Relaxed structures: I-42d CuGaSe2(110) on P-4m2 AlGaAs2(100) [zincblende (110)]

1 cell of CuGaSe2(110) on 2 of AlGaAs2(100), with [1-11] along [011]; the film is strained by +2.8% and +1.0% in the plane and −1.5% along its normal. The learned potential PET-MAD placed the film on the substrate, for up to three pairs of terminations. DFT then relaxed up to 6 Å on each side of the interface, with the rest of the substrate held and the rest of the film rigid, and the same atoms of each slab alone.

The interface (12 Al, 24 As, 12 Cu, 24 Ga and 24 Se atoms), relaxed in r2SCAN+rVV10:
96
Lattice="3.9959 5.6719 0 -3.9959 5.6719 0 0 0 60.48" pbc="T T F"
As -2.001 4.082 7.294
As 1.995 4.082 7.294
Ga -0.003 5.254 7.986
Ga -0.003 10.925 7.986
Al -1.998 2.846 9.426
Al 1.998 2.846 9.426
As -0.002 1.431 9.543
As -0.002 7.103 9.543
As -1.995 4.216 11.498
As 2.001 4.216 11.498
Ga 0.004 5.653 11.541
Ga 0.004 11.325 11.541
As 0 1.421 13.52
Al -1.998 2.836 13.52
Al 1.998 2.836 13.52
As 0 7.093 13.52
Ga 0 0 15.518
As -1.998 4.251 15.518
As 1.998 4.251 15.518
Ga 0 5.672 15.518
As 0 1.421 17.516
Al -1.998 2.836 17.516
Al 1.998 2.836 17.516
As 0 7.093 17.516
Ga 0 0 19.514
As -1.998 4.251 19.514
As 1.998 4.251 19.514
Ga 0 5.672 19.514
As 0 1.421 21.511
Al -1.998 2.836 21.511
Al 1.998 2.836 21.511
As 0 7.093 21.511
Ga 0 0 23.509
As -1.998 4.251 23.509
As 1.998 4.251 23.509
Ga 0 5.672 23.509
As -0.004 1.43 25.5
Al 1.997 2.84 25.509
As -0.007 7.097 25.497
Al 1.989 8.508 25.505
As -1.988 4.249 27.5
As 1.978 4.257 27.511
Ga -0.01 5.717 27.52
Ga -0.001 11.322 27.471
Al -1.938 8.431 29.438
As -0.021 1.431 29.468
Al 1.91 8.47 29.463
As -0.002 7.006 29.571
Ga -3.919 5.619 31.377
Cu -0.074 5.578 31.434
Se -2.008 4.131 31.491
Se 1.973 4.198 31.476
Se -0.028 1.288 33.419
Se 0.008 6.967 33.404
Ga -2.011 8.337 33.422
Cu 1.988 8.346 33.416
Se -2.023 4.134 35.333
Se 1.998 4.135 35.357
Ga -0.017 5.533 35.362
Cu -0.01 11.185 35.355
Se -0.006 1.296 37.272
Se -0.029 6.971 37.313
Cu -2.018 8.358 37.298
Ga 1.981 8.375 37.293
Se 1.969 4.136 39.223
Cu -0.021 5.52 39.241
Ga -0.016 11.212 39.244
Se -2.004 4.131 39.264
Se -0.029 1.299 41.211
Se -0.006 6.968 41.17
Ga -2.015 8.375 41.191
Cu 1.978 8.358 41.196
Se -2.027 4.136 43.121
Ga -0.016 5.54 43.142
Cu -0.021 11.192 43.139
Se 1.992 4.131 43.162
Se -0.006 1.296 45.068
Se -0.029 6.971 45.109
Cu -2.018 8.358 45.094
Ga 1.981 8.375 45.089
Se 1.969 4.136 47.019
Cu -0.021 5.52 47.036
Ga -0.016 11.212 47.039
Se -2.004 4.131 47.06
Se -0.017 1.321 49.005
Se -0.009 6.955 48.957
Ga -1.992 8.389 48.992
Cu 1.967 8.362 49.028
Se -2.107 4.192 50.929
Se 2.021 4.184 50.928
Ga -0.046 5.488 50.924
Cu -0.064 0.103 51.094
Cu -2.094 7.944 52.299
Ga 2.102 7.905 52.295
Se -0.007 6.895 52.873
Se -0.001 1.252 53.186

The strained slab of I-42d CuGaSe2(110) alone (12 Cu, 12 Ga and 24 Se atoms), relaxed in r2SCAN+rVV10:
48
Lattice="3.9959 5.6719 0 -3.9959 5.6719 0 0 0 35.84" pbc="T T F"
Se -2.002 4.094 6.903
Se 1.99 4.079 7.211
Cu -0.102 5.11 7.778
Ga 0.105 10.752 7.802
Cu 1.92 8.607 8.983
Se -0.114 1.366 9.162
Se 0.021 7.02 9.157
Ga -2.043 8.334 9.157
Se 1.992 4.118 11.13
Se -2.017 4.16 11.078
Ga 0.009 5.548 11.098
Cu -0.036 11.204 11.056
Se -0.006 1.296 13.024
Cu -2.018 8.358 13.049
Ga 1.981 8.375 13.044
Se -0.029 6.971 13.065
Se -2.004 4.131 15.015
Se 1.969 4.136 14.974
Cu -0.021 5.52 14.992
Ga -0.016 11.212 14.995
Se -0.006 6.968 16.921
Ga -2.015 8.375 16.942
Cu 1.978 8.358 16.947
Se -0.029 1.299 16.962
Se -2.027 4.136 18.872
Se 1.992 4.131 18.913
Ga -0.016 5.54 18.893
Cu -0.021 11.192 18.89
Se -0.006 1.296 20.819
Cu -2.018 8.358 20.845
Ga 1.981 8.375 20.84
Se -0.029 6.971 20.86
Se -2.004 4.131 22.811
Se 1.969 4.136 22.77
Cu -0.021 5.52 22.788
Ga -0.016 11.212 22.791
Se -0.009 6.955 24.708
Ga -1.992 8.389 24.743
Se -0.017 1.321 24.756
Cu 1.967 8.362 24.779
Se -2.107 4.192 26.68
Se 2.021 4.184 26.679
Ga -0.046 5.488 26.675
Cu -0.064 0.103 26.845
Cu -2.094 7.944 28.05
Ga 2.102 7.905 28.046
Se -0.007 6.895 28.624
Se -0.001 1.252 28.937

The interface (12 Al, 24 As, 12 Cu, 24 Ga and 24 Se atoms), relaxed in r2SCAN+rVV10:
96
Lattice="3.9959 5.6719 0 -3.9959 5.6719 0 0 0 60.48" pbc="T T F"
As -0.009 1.241 7.288
As -0.009 6.913 7.288
Al -2.006 8.099 7.945
Al 1.989 8.099 7.945
Ga 0 0.022 9.435
Ga 0 5.694 9.435
As -1.999 4.26 9.527
As 1.997 4.26 9.527
As -0.003 1.404 11.502
As -0.003 7.076 11.502
Al -2 8.499 11.527
Al 1.996 8.499 11.527
Ga 0 0 13.513
As -1.998 4.251 13.513
As 1.998 4.251 13.513
Ga 0 5.672 13.513
As 0 1.421 15.511
Al -1.998 2.836 15.511
Al 1.998 2.836 15.511
As 0 7.093 15.511
Ga 0 0 17.509
As -1.998 4.251 17.509
As 1.998 4.251 17.509
Ga 0 5.672 17.509
As 0 1.421 19.507
Al -1.998 2.836 19.507
Al 1.998 2.836 19.507
As 0 7.093 19.507
Ga 0 0 21.505
As -1.998 4.251 21.505
As 1.998 4.251 21.505
Ga 0 5.672 21.505
As 0 1.421 23.503
Al -1.998 2.836 23.503
Al 1.998 2.836 23.503
As 0 7.093 23.503
As -1.997 4.249 25.498
As 1.996 4.254 25.502
Ga -3.992 5.671 25.502
Ga -0.006 5.673 25.499
As -0.012 1.426 27.504
Al -2.002 2.867 27.522
As 0.01 7.098 27.494
Al -1.996 8.493 27.489
Ga -3.923 5.572 29.416
Ga -0.086 5.627 29.447
As 1.98 4.261 29.488
As -1.987 4.15 29.579
Ga -1.913 8.442 31.409
Cu 1.954 8.409 31.443
Se -0.013 1.369 31.479
Se 0.015 6.982 31.5
Se -1.976 4.136 33.412
Se 1.976 4.137 33.43
Cu -0.004 5.53 33.41
Ga 0.001 11.179 33.426
Se -0.014 6.978 35.34
Se 0.013 1.304 35.367
Cu -1.996 8.362 35.358
Ga 1.992 8.374 35.37
Se -2.01 4.145 37.326
Se 2.009 4.142 37.284
Ga 0 5.549 37.305
Cu -0.002 11.204 37.31
Se -0.012 1.31 39.235
Se 0.011 6.976 39.276
Ga -1.996 8.385 39.256
Cu 1.994 8.365 39.253
Se -1.987 4.142 41.182
Se 1.986 4.145 41.223
Cu -0.002 5.532 41.208
Ga 0 11.221 41.203
Se -0.012 6.982 43.133
Se 0.011 1.305 43.174
Cu -2.001 8.365 43.151
Ga 2 8.385 43.154
Se -2.01 4.145 45.121
Se 2.009 4.142 45.08
Ga 0 5.549 45.101
Cu -0.002 11.204 45.106
Se -0.012 1.31 47.031
Cu 1.994 8.365 47.048
Se 0.011 6.976 47.072
Ga -1.996 8.385 47.051
Se -1.99 4.129 48.969
Se 1.999 4.167 49.017
Cu -0.013 5.535 49.04
Ga 0.023 11.234 49.004
Se 0.04 1.358 50.94
Se -0.092 7.038 50.941
Ga 1.969 8.333 50.936
Cu 1.951 2.949 51.106
Ga 0.121 5.079 52.307
Cu -0.079 10.79 52.311
Se -1.988 4.068 52.885
Se 2.014 4.097 53.198
